Relaxed structures from a DFT study of the gas-phase ligand exchange Rh(acac)3 + BH3 → RhH(acac)2 + BH2OC(CH3)(CHC(CH3)(O)); acac: acetylacetonate

They can include metastable forms and fragments. Learned potentials proposed many of the starting structures.

The products' complex (1 B, 15 C, 24 H, 6 O and 1 Rh atoms, singlet), relaxed in ωB97X-D3(BJ):
47
pbc="F F F"
Rh -0.36 -0.296 1.31
C 2.557 1.489 3.877
H 3.384 1.482 3.151
H 2.575 2.428 4.446
H 2.718 0.643 4.563
C 1.254 1.282 3.141
O 1.203 0.213 2.456
C 0.23 2.239 3.27
H 0.439 3.105 3.899
C -1.056 2.158 2.704
C -2.066 3.241 3.003
H -1.654 4.038 3.637
H -2.936 2.789 3.504
H -2.424 3.671 2.055
O -1.488 1.233 1.946
C -1.63 1.786 -1.992
H -2.393 1.832 -2.781
H -2.086 1.34 -1.09
H -1.274 2.794 -1.742
C -0.504 0.895 -2.411
O -0.832 -0.188 -3.016
C 0.825 1.155 -2.047
H 1.079 2.08 -1.53
C 1.7 0.06 -1.994
C 2.921 0.06 -1.13
H 3.241 1.082 -0.887
H 2.663 -0.461 -0.192
H 3.735 -0.491 -1.622
O 1.425 -1.044 -2.588
C -3.224 -2.019 -1.353
H -3.365 -3.052 -1.697
H -3.143 -1.367 -2.238
H -4.09 -1.693 -0.76
C -1.96 -1.857 -0.547
O -1.942 -0.834 0.216
C -0.922 -2.787 -0.711
H -1.096 -3.599 -1.417
C 0.346 -2.731 -0.111
C 1.38 -3.763 -0.481
H 0.925 -4.673 -0.895
H 1.993 -4.009 0.397
H 2.034 -3.322 -1.25
O 0.747 -1.852 0.723
B 0.298 -1.024 -3.625
H 0.708 -0.434 -4.608
H 0.166 0.545 0.212
H -0.097 -2.149 -3.792

An intermediate (1 B, 15 C, 24 H, 6 O and 1 Rh atoms, singlet), relaxed in ωB97X-D3(BJ):
47
pbc="F F F"
Rh -0.35 0.199 0.449
C 4.218 1.442 -0.975
H 4.743 2.303 -0.534
H 4.513 0.551 -0.399
H 4.522 1.315 -2.022
C 2.73 1.622 -0.821
O 2.403 1.828 0.415
C 1.928 1.59 -1.951
H 2.489 1.622 -2.887
C 0.513 1.508 -2.145
C -0.008 1.89 -3.514
H 0.756 1.788 -4.296
H -0.893 1.287 -3.76
H -0.317 2.947 -3.473
O -0.377 1.138 -1.344
C -1.18 -1.722 4.143
H -1.991 -1.612 4.874
H -1.166 -2.754 3.761
H -0.213 -1.541 4.636
C -1.322 -0.771 2.979
O -0.408 -0.896 2.1
C -2.392 0.136 2.953
H -3.082 0.109 3.796
C -2.662 1.073 1.936
C -3.868 1.973 2.06
H -4.433 1.793 2.984
H -3.533 3.021 2.031
H -4.522 1.812 1.19
O -1.983 1.257 0.882
C -2.231 -3.005 -1.72
H -1.825 -3.842 -2.303
H -2.865 -2.378 -2.365
H -2.871 -3.396 -0.914
C -1.15 -2.143 -1.11
O -1.579 -1.164 -0.432
C 0.201 -2.481 -1.329
H 0.397 -3.355 -1.949
C 1.319 -1.822 -0.792
C 2.704 -2.33 -1.118
H 3.221 -1.565 -1.718
H 3.271 -2.458 -0.184
H 2.687 -3.276 -1.675
O 1.316 -0.795 -0.044
B 1.095 2.269 0.935
H 0.447 2.941 0.182
H 1.242 2.712 2.05
H 0.504 1.18 1.419

The reactants' complex (1 B, 15 C, 24 H, 6 O and 1 Rh atoms, singlet), relaxed in ωB97X-D3(BJ):
47
pbc="F F F"
Rh -0.18 0.153 -0.128
C 3.248 2.13 1.379
H 3.65 3.135 1.196
H 2.96 2.023 2.434
H 4.033 1.385 1.169
C 2.068 1.816 0.495
O 1.437 0.764 0.834
C 1.791 2.639 -0.607
H 2.432 3.509 -0.745
C 0.853 2.374 -1.62
C 0.81 3.263 -2.838
H 1.206 2.694 -3.694
H -0.233 3.524 -3.065
H 1.407 4.175 -2.709
O 0.021 1.413 -1.65
C -2.248 2.728 2.511
H -2.595 2.611 3.546
H -1.537 3.566 2.452
H -3.102 2.975 1.862
C -1.579 1.481 1.985
O -1.151 1.599 0.791
C -1.487 0.346 2.805
H -1.901 0.431 3.809
C -0.928 -0.896 2.449
C -0.92 -2.021 3.455
H -1.452 -1.763 4.38
H -1.375 -2.914 3.001
H 0.126 -2.271 3.693
O -0.409 -1.193 1.33
C -3.53 -1.929 -1.772
H -3.651 -1.602 -2.817
H -4.244 -1.365 -1.156
H -3.745 -3.005 -1.721
C -2.12 -1.614 -1.337
O -1.931 -0.44 -0.925
C -1.132 -2.628 -1.452
H -1.489 -3.625 -1.709
C 0.244 -2.472 -1.393
C 1.127 -3.655 -1.653
H 1.653 -3.521 -2.609
H 1.902 -3.709 -0.876
H 0.538 -4.58 -1.677
O 0.837 -1.332 -1.148
B 2.426 -1.089 -1.511
H 2.574 -1.569 -2.617
H 2.538 0.109 -1.51
H 3.056 -1.65 -0.637
